Relaxed crystal structures

PON (I212121), relaxed in r2SCAN+rVV10:
{"group": "I2_12_12_1", "cell": {"a": 4.388, "b": 4.717, "c": 7.014}, "sites": [["P", "4c", 0, 0.25, 0.139], ["O", "4b", 0.25, 0.382, 0], ["N", "4a", 0.1528, 0, 0.25]]}

Ti3O3N2 (Cmcm), relaxed in r2SCAN+rVV10:
{"group": "Cmcm", "cell": {"a": 3.811, "b": 9.716, "c": 9.803}, "sites": [["Ti", "4c", 0, 0.1995, 0.25], ["Ti", "8f", 0, 0.1432, 0.5532], ["O", "4c", 0, 0.7511, 0.25], ["O", "8f", 0, 0.0449, 0.1183], ["N", "8f", 0, 0.3079, 0.077]]}

NbON (P21/c), relaxed in r2SCAN+rVV10:
{"group": "P2_1/c", "cell": {"a": 4.97, "b": 5.035, "c": 5.185, "beta": 99.67}, "sites": [["Nb", "4e", 0.2072, 0.0478, 0.2809], ["O", "4e", 0.4388, 0.1769, 0.6516], ["N", "4e", 0.0563, 0.7449, 0.524]]}

PON (Cc), relaxed in r2SCAN+rVV10:
{"group": "Cc", "cell": {"a": 6.993, "b": 6.499, "c": 4.932, "beta": 139.1}, "sites": [["P", "4a", 0.002, 0.8899, 0.004], ["N", "4a", 0.0644, 0.9253, 0.3783], ["O", "4a", 0.6744, 0.8137, 0.5999]]}
